Relaxed structures: R-3m Sb2Te2Se(0001) on P-3m1 CaMg2N2(0001)

3 cells of Sb2Te2Se(0001) on 4 of CaMg2N2(0001), with [1-100] along [11-20]; the film is strained by −3.1% and −3.1% in the plane and +3.6% along its normal. The learned potential PET-MAD placed the film on the substrate, for up to three pairs of terminations. DFT then relaxed up to 6 Å on each side of the interface, with the rest of the substrate held and the rest of the film rigid, and the same atoms of each slab alone.

The interface (12 Ca, 24 Mg, 24 N, 18 Sb, 9 Se and 18 Te atoms), relaxed in r2SCAN+rVV10:
105
Lattice="7.0463 0 0 -3.5231 6.1023 0 0 0 61.44" pbc="T T F"
Mg 1.762 1.019 6.89
Mg 5.285 1.019 6.89
Mg 0 4.07 6.89
Mg 3.523 4.07 6.89
N 0.001 2.035 7.481
N 3.524 2.035 7.481
N -1.761 5.086 7.481
N 1.762 5.086 7.481
Ca 0.007 0.004 9.083
Ca 3.53 0.004 9.083
Ca -1.755 3.055 9.083
Ca 1.768 3.055 9.083
N 1.763 1.017 10.709
N 5.286 1.017 10.709
N 0.001 4.068 10.709
N 3.524 4.068 10.709
Mg 0.001 2.034 11.254
Mg 3.524 2.034 11.254
Mg -1.761 5.085 11.254
Mg 1.762 5.085 11.254
Mg 1.762 1.017 12.943
Mg 5.285 1.017 12.943
Mg 0 4.068 12.943
Mg 3.523 4.068 12.943
N 0 2.034 13.501
N 3.523 2.034 13.501
N -1.762 5.085 13.501
N 1.762 5.085 13.501
Ca 0 0 15.118
Ca 3.523 0 15.118
Ca -1.762 3.051 15.118
Ca 1.762 3.051 15.118
N 1.762 1.017 16.735
N 5.285 1.017 16.735
N 0 4.068 16.735
N 3.523 4.068 16.735
Mg 0 2.034 17.293
Mg 3.523 2.034 17.293
Mg -1.762 5.085 17.293
Mg 1.762 5.085 17.293
Mg 1.762 1.017 18.991
Mg 5.284 1.017 18.992
Mg 0 4.067 18.991
Mg 3.523 4.067 18.992
N 0 2.033 19.544
N 3.523 2.033 19.546
N -1.761 5.084 19.545
N 1.762 5.085 19.544
Ca 1.765 3.048 21.168
Ca -1.761 3.051 21.17
Ca 0 6.099 21.169
Ca 3.523 6.101 21.162
N 1.76 1.012 22.724
N 5.282 1.014 22.724
N 0.007 4.061 22.735
N 3.525 4.071 22.722
Mg 0.004 2.022 23.372
Mg 3.524 2.031 23.364
Mg -1.77 5.088 23.373
Mg 1.772 5.084 23.372
Te 6.535 0.465 26.188
Te -0.511 4.55 26.188
Te 2.985 2.509 26.283
Sb 1.826 0.44 28.007
Sb 5.363 2.508 27.991
Sb 1.831 4.568 28.129
Se 4.191 0.479 29.87
Se 0.665 2.531 29.9
Se 4.155 4.524 29.862
Sb 6.53 0.478 31.739
Sb 3.007 2.512 31.739
Sb -0.516 4.546 31.739
Te 1.829 0.478 33.53
Te 5.352 2.512 33.53
Te 1.829 4.546 33.53
Te 4.178 0.476 36.752
Te 0.655 2.511 36.752
Te 4.178 4.545 36.752
Sb 6.527 0.475 38.542
Sb 3.004 2.509 38.542
Sb -0.52 4.543 38.542
Se 1.828 0.476 40.392
Se 5.351 2.51 40.392
Se 1.828 4.545 40.392
Sb 4.181 0.478 42.24
Sb 0.658 2.512 42.24
Sb 4.181 4.546 42.24
Te 6.526 0.478 44.032
Te 3.003 2.512 44.032
Te -0.52 4.546 44.032
Te 1.829 0.476 47.253
Te 5.352 2.511 47.253
Te 1.829 4.545 47.253
Sb 4.178 0.475 49.044
Sb 0.655 2.509 49.044
Sb 4.178 4.543 49.044
Se 6.53 0.478 50.903
Se 3.007 2.513 50.903
Se -0.516 4.547 50.903
Sb 1.837 0.478 52.765
Sb 5.361 2.512 52.765
Sb 1.837 4.546 52.765
Te 4.184 0.477 54.545
Te 0.661 2.511 54.545
Te 4.184 4.545 54.545

The strained slab of R-3m Sb2Te2Se(0001) alone (18 Sb, 9 Se and 18 Te atoms), relaxed in r2SCAN+rVV10:
45
Lattice="7.0463 0 0 -3.5231 6.1023 0 0 0 43.2" pbc="T T F"
Te 6.531 0.47 7.447
Te 3.008 2.504 7.447
Te -0.515 4.538 7.447
Sb 1.834 0.474 9.228
Sb 5.357 2.509 9.228
Sb 1.834 4.543 9.228
Se 4.185 0.473 11.088
Se 0.662 2.507 11.088
Se 4.185 4.541 11.088
Sb 6.537 0.474 12.946
Sb 3.014 2.508 12.946
Sb -0.51 4.542 12.946
Te 1.835 0.474 14.738
Te 5.358 2.508 14.738
Te 1.835 4.542 14.738
Te 4.184 0.472 17.959
Te 0.661 2.506 17.959
Te 4.184 4.54 17.959
Sb 6.533 0.471 19.75
Sb 3.01 2.505 19.75
Sb -0.513 4.539 19.75
Se 1.834 0.472 21.599
Se 5.357 2.506 21.599
Se 1.834 4.54 21.599
Sb 4.188 0.474 23.448
Sb 0.665 2.508 23.448
Sb 4.188 4.542 23.448
Te 6.533 0.474 25.239
Te 3.01 2.508 25.239
Te -0.514 4.542 25.239
Te 1.836 0.472 28.461
Te 5.359 2.506 28.461
Te 1.836 4.54 28.461
Sb 4.185 0.471 30.252
Sb 0.661 2.505 30.252
Sb 4.185 4.539 30.252
Se 6.537 0.474 32.11
Se 3.014 2.508 32.11
Se -0.509 4.542 32.11
Sb 1.844 0.473 33.973
Sb 5.367 2.508 33.973
Sb 1.844 4.542 33.973
Te 4.191 0.473 35.753
Te 0.668 2.507 35.753
Te 4.191 4.541 35.753
